Relaxed crystal structures

CsBiTe2 (R-3m), relaxed in r2SCAN+rVV10:
{"group": "R-3m", "cell": {"a": 4.577, "c": 26.716}, "sites": [["Cs", "3a", 0, 0, 0], ["Bi", "3b", 0, 0, 0.5], ["Te", "6c", 0, 0, 0.2318]]}

RbBiO2 (R-3m), relaxed in r2SCAN+rVV10:
{"group": "R-3m", "cell": {"a": 3.609, "c": 19.467}, "sites": [["Rb", "3a", 0, 0, 0], ["Bi", "3b", 0, 0, 0.5], ["O", "6c", 0, 0, 0.2311]]}

Ca2BiH (R-3m), relaxed in r2SCAN:
{"group": "R-3m", "cell": {"a": 4.832, "c": 15.223}, "sites": [["H", "3a", 0, 0, 0], ["Bi", "3b", 0, 0, 0.5], ["Ca", "6c", 0, 0, 0.2624]]}

Ca2AuBi (Fm-3m), relaxed in r2SCAN+rVV10:
{"group": "Fm-3m", "cell": {"a": 7.527}, "sites": [["Ca", "8c", 0.25, 0.25, 0.25], ["Au", "4a", 0, 0, 0], ["Bi", "4b", 0.5, 0.5, 0.5]]}

Ac2BiSb (R-3m), relaxed in r2SCAN+rVV10:
{"group": "R-3m", "cell": {"a": 4.821, "c": 23.623}, "sites": [["Sb", "3a", 0, 0, 0], ["Bi", "3b", 0, 0, 0.5], ["Ac", "6c", 0, 0, 0.2512]]}

BiAuS2 (R-3m), relaxed in r2SCAN+rVV10:
{"group": "R-3m", "cell": {"a": 4.038, "c": 18.181}, "sites": [["Au", "3a", 0, 0, 0], ["Bi", "3b", 0, 0, 0.5], ["S", "6c", 0, 0, 0.2562]]}
